Relaxed structures: Pnma SnS(100) on Pbcn AlTaO4(010)

5 cells of SnS(100) on 4 of AlTaO4(010), with [001] along [100]; the film is strained by +0.8% and −4.1% in the plane and +1.3% along its normal. The learned potential PET-MAD placed the film on the substrate, for up to three pairs of terminations. DFT then relaxed up to 6 Å on each side of the interface, with the rest of the substrate held and the rest of the film rigid, and the same atoms of each slab alone.

The interface (32 Al, 128 O, 40 S, 40 Sn and 32 Ta atoms), relaxed in r2SCAN+rVV10:
272
Lattice="4.4625 0 0 0 18.9951 0 0 0 57.6" pbc="T T F"
O 3.284 2.503 6.976
O 1.181 4.622 6.975
O 3.284 7.251 6.976
O 1.181 9.371 6.975
O 3.284 12 6.976
O 1.181 14.12 6.975
O 3.284 16.749 6.976
O 1.181 18.869 6.975
Al 0 1.188 7.337
Al 0 5.936 7.337
Al 0 10.685 7.337
Al 0 15.434 7.337
Ta 2.231 3.562 8.157
Ta 2.231 8.311 8.157
Ta 2.231 13.06 8.157
Ta 2.231 17.809 8.157
O 3.498 0.291 8.517
O 0.965 2.085 8.516
O 3.498 5.04 8.517
O 0.965 6.834 8.516
O 3.498 9.789 8.517
O 0.965 11.583 8.516
O 3.498 14.537 8.517
O 0.965 16.332 8.516
O 3.224 2.721 9.895
O 1.238 4.404 9.895
O 3.224 7.47 9.895
O 1.238 9.152 9.895
O 3.224 12.219 9.895
O 1.238 13.901 9.895
O 3.224 16.968 9.895
O 1.238 18.65 9.895
Ta 4.462 1.187 10.197
Ta 4.462 5.936 10.197
Ta 4.462 10.685 10.197
Ta 4.462 15.434 10.197
Al 2.231 3.561 11.263
Al 2.231 8.31 11.263
Al 2.231 13.059 11.263
Al 2.231 17.808 11.263
O 3.275 0.355 11.403
O 1.19 2.018 11.402
O 3.275 5.104 11.403
O 1.19 6.766 11.402
O 3.275 9.853 11.403
O 1.19 11.515 11.402
O 3.275 14.602 11.403
O 1.19 16.264 11.402
O 3.27 2.737 12.681
O 1.193 4.386 12.681
O 3.27 7.486 12.681
O 1.193 9.134 12.681
O 3.27 12.235 12.681
O 1.193 13.883 12.681
O 3.27 16.984 12.681
O 1.193 18.632 12.681
Al 2.231 1.187 12.768
Al 2.231 5.936 12.768
Al 2.231 10.685 12.768
Al 2.231 15.434 12.768
Ta 0 3.562 13.932
Ta 0 8.31 13.932
Ta 0 13.059 13.932
Ta 0 17.808 13.932
O 3.242 0.387 14.146
O 1.221 1.987 14.146
O 3.242 5.136 14.146
O 1.221 6.736 14.146
O 3.242 9.885 14.146
O 1.221 11.485 14.146
O 3.242 14.634 14.146
O 1.221 16.233 14.146
O 3.452 2.762 15.559
O 1.01 4.362 15.559
O 3.452 7.51 15.559
O 1.01 9.11 15.559
O 3.452 12.259 15.559
O 1.01 13.859 15.559
O 3.452 17.008 15.559
O 1.01 18.608 15.559
Ta 2.231 1.187 15.773
Ta 2.231 5.936 15.773
Ta 2.231 10.685 15.773
Ta 2.231 15.434 15.773
Al 0 3.562 16.937
Al 0 8.31 16.937
Al 0 13.059 16.937
Al 0 17.808 16.937
O 3.424 0.363 17.024
O 1.039 2.011 17.024
O 3.424 5.112 17.024
O 1.039 6.76 17.024
O 3.424 9.861 17.024
O 1.039 11.509 17.024
O 3.424 14.609 17.024
O 1.039 16.258 17.024
O 3.424 2.737 18.31
O 1.039 4.386 18.31
O 3.424 7.486 18.31
O 1.039 9.134 18.31
O 3.424 12.235 18.31
O 1.039 13.883 18.31
O 3.424 16.984 18.31
O 1.039 18.632 18.31
Al 0 1.187 18.398
Al 0 5.936 18.398
Al 0 10.685 18.398
Al 0 15.434 18.398
Ta 2.231 3.562 19.561
Ta 2.231 8.31 19.561
Ta 2.231 13.059 19.561
Ta 2.231 17.808 19.561
O 3.452 0.387 19.775
O 1.01 1.987 19.775
O 3.452 5.136 19.775
O 1.01 6.736 19.775
O 3.452 9.885 19.775
O 1.01 11.485 19.775
O 3.452 14.634 19.775
O 1.01 16.233 19.775
O 3.242 2.762 21.189
O 1.221 4.362 21.189
O 3.242 7.51 21.189
O 1.221 9.11 21.189
O 3.242 12.259 21.189
O 1.221 13.859 21.189
O 3.242 17.008 21.189
O 1.221 18.608 21.189
Ta 0 1.187 21.403
Ta 0 5.936 21.403
Ta 0 10.685 21.403
Ta 0 15.434 21.403
Al 2.231 3.562 22.567
Al 2.231 8.31 22.567
Al 2.231 13.059 22.567
Al 2.231 17.808 22.567
O 3.27 0.363 22.654
O 1.193 2.011 22.654
O 3.27 5.112 22.654
O 1.193 6.76 22.654
O 3.27 9.861 22.654
O 1.193 11.509 22.654
O 3.27 14.609 22.654
O 1.193 16.258 22.654
O 3.277 2.741 23.942
O 1.183 4.388 23.94
O 3.27 7.482 23.927
O 1.185 9.139 23.93
O 3.271 12.226 23.925
O 1.195 13.893 23.925
O 1.185 18.629 23.946
Al 2.235 1.186 24.036
Al 2.222 5.935 24.043
O 3.284 16.986 23.952
Al 2.226 10.684 24.059
Al 2.242 15.442 24.06
Ta 0.008 13.055 25.136
Ta 4.448 3.584 25.187
Ta 4.448 8.317 25.154
Ta 0.013 17.806 25.2
O 3.227 0.363 25.404
O 1.229 2.01 25.393
O 3.215 5.12 25.411
O 1.226 6.762 25.409
O 3.216 9.856 25.427
O 1.23 11.508 25.423
O 3.242 14.607 25.417
O 1.251 16.259 25.435
O 3.522 2.701 26.827
O 3.511 7.433 26.804
O 0.948 9.19 26.821
O 3.494 12.166 26.801
O 0.961 13.935 26.797
O 0.926 4.436 26.864
O 3.523 16.932 26.877
O 0.919 18.685 26.873
Ta 2.203 1.217 27.038
Ta 2.203 5.944 27.09
Ta 2.226 10.671 27.139
Ta 2.253 15.429 27.124
Al 4.46 13.058 27.998
Al 0.001 8.292 28.056
Al 4.426 3.529 28.168
Al 4.429 17.819 28.181
O 3.239 0.238 28.299
O 1.241 2.231 28.295
O 3.259 4.941 28.315
O 1.202 6.973 28.309
O 3.263 9.617 28.343
O 1.163 11.715 28.316
O 3.272 14.367 28.343
O 1.221 16.465 28.31
Sn 2.158 0.818 30.437
Sn 1.986 4.91 30.474
S 3.759 2.926 30.586
S 3.992 17.824 30.717
Sn 1.918 8.819 30.799
S 3.657 6.872 30.909
Sn 2.037 15.976 30.884
Sn 2.015 12.471 31.086
S 3.768 10.565 31.33
S 3.928 14.201 31.428
S 1.573 4.811 33.148
S 1.68 1.023 33.208
Sn 4.362 2.884 33.407
S 1.518 8.568 33.385
Sn 4.209 6.662 33.548
S 1.694 16.241 33.53
Sn 4.442 18.141 33.633
S 1.594 12.36 33.66
Sn 4.246 10.47 33.883
Sn 4.375 14.333 33.962
Sn 3.139 1.011 36.425
Sn 3.139 4.81 36.425
Sn 3.139 8.609 36.425
Sn 3.139 12.409 36.425
Sn 3.139 16.207 36.425
S 1.372 2.905 36.78
S 1.372 6.704 36.78
S 1.372 10.503 36.78
S 1.372 14.302 36.78
S 1.372 18.101 36.78
S 3.603 1.004 39.033
S 3.603 4.803 39.033
S 3.603 8.602 39.033
S 3.603 12.401 39.033
S 3.603 16.2 39.033
Sn 0.904 2.908 39.387
Sn 0.904 6.707 39.387
Sn 0.904 10.506 39.387
Sn 0.904 14.305 39.387
Sn 0.904 18.104 39.387
Sn 2.002 1.019 42.078
Sn 2.002 4.818 42.078
Sn 2.002 8.617 42.078
Sn 2.002 12.416 42.078
Sn 2.002 16.215 42.078
S 3.766 2.924 42.434
S 3.766 6.723 42.434
S 3.766 10.522 42.434
S 3.766 14.321 42.434
S 3.766 18.12 42.434
S 1.537 1.023 44.684
S 1.537 4.822 44.684
S 1.537 8.621 44.684
S 1.537 12.42 44.684
S 1.537 16.219 44.684
Sn 4.235 2.915 45.039
Sn 4.235 6.714 45.039
Sn 4.235 10.513 45.039
Sn 4.235 14.312 45.039
Sn 4.235 18.111 45.039
Sn 3.204 1.02 47.765
Sn 3.204 4.819 47.765
Sn 3.204 8.618 47.765
Sn 3.204 12.417 47.765
Sn 3.204 16.216 47.765
S 1.432 2.92 48.126
S 1.432 6.719 48.126
S 1.432 10.518 48.126
S 1.432 14.317 48.126
S 1.432 18.116 48.126
S 3.678 1.02 50.324
S 3.678 4.819 50.324
S 3.678 8.618 50.324
S 3.678 12.417 50.324
S 3.678 16.216 50.324
Sn 0.986 2.919 50.706
Sn 0.986 6.718 50.706
Sn 0.986 10.517 50.706
Sn 0.986 14.316 50.706
Sn 0.986 18.115 50.706

The strained slab of Pnma SnS(100) alone (40 S and 40 Sn atoms), relaxed in r2SCAN+rVV10:
80
Lattice="4.4625 0 0 0 18.9951 0 0 0 33.6" pbc="T T F"
Sn 1.939 1.004 6.832
Sn 1.939 4.803 6.833
Sn 1.939 8.602 6.832
Sn 1.939 12.401 6.833
Sn 1.939 16.2 6.832
S 3.702 2.904 7.217
S 3.702 6.702 7.217
S 3.703 10.501 7.217
S 3.702 14.3 7.217
S 3.702 18.1 7.217
S 1.483 1.005 9.401
S 1.483 4.804 9.401
S 1.483 8.603 9.4
S 1.484 12.402 9.401
S 1.484 16.201 9.4
Sn 4.182 2.905 9.785
Sn 4.181 6.704 9.785
Sn 4.182 10.503 9.786
Sn 4.182 14.302 9.785
Sn 4.182 18.101 9.785
Sn 3.118 1.009 12.492
Sn 3.118 4.808 12.492
Sn 3.118 8.607 12.492
Sn 3.118 12.406 12.492
Sn 3.118 16.205 12.492
S 1.351 2.902 12.847
S 1.351 6.701 12.847
S 1.351 10.5 12.847
S 1.351 14.299 12.847
S 1.351 18.098 12.847
S 3.582 1.001 15.1
S 3.582 4.8 15.1
S 3.582 8.599 15.1
S 3.582 12.398 15.1
S 3.582 16.197 15.1
Sn 0.883 2.906 15.454
Sn 0.883 6.705 15.454
Sn 0.883 10.504 15.454
Sn 0.883 14.303 15.454
Sn 0.883 18.102 15.454
Sn 1.981 1.017 18.146
Sn 1.981 4.816 18.146
Sn 1.981 8.615 18.146
Sn 1.981 12.414 18.146
Sn 1.981 16.213 18.146
S 3.745 2.922 18.501
S 3.745 6.721 18.501
S 3.745 10.52 18.501
S 3.745 14.319 18.501
S 3.745 18.118 18.501
S 1.516 1.021 20.751
S 1.516 4.82 20.751
S 1.516 8.619 20.751
S 1.516 12.418 20.751
S 1.516 16.217 20.751
Sn 4.214 2.912 21.107
Sn 4.214 6.711 21.107
Sn 4.214 10.51 21.107
Sn 4.214 14.309 21.107
Sn 4.214 18.108 21.107
Sn 3.183 1.018 23.832
Sn 3.183 4.817 23.832
Sn 3.183 8.616 23.832
Sn 3.183 12.415 23.832
Sn 3.183 16.214 23.832
S 1.412 2.918 24.193
S 1.412 6.717 24.193
S 1.412 10.516 24.193
S 1.412 14.315 24.193
S 1.412 18.114 24.193
S 3.658 1.018 26.391
S 3.658 4.817 26.391
S 3.658 8.616 26.391
S 3.658 12.415 26.391
S 3.658 16.214 26.391
Sn 0.965 2.916 26.773
Sn 0.965 6.715 26.773
Sn 0.965 10.514 26.773
Sn 0.965 14.314 26.773
Sn 0.965 18.113 26.773
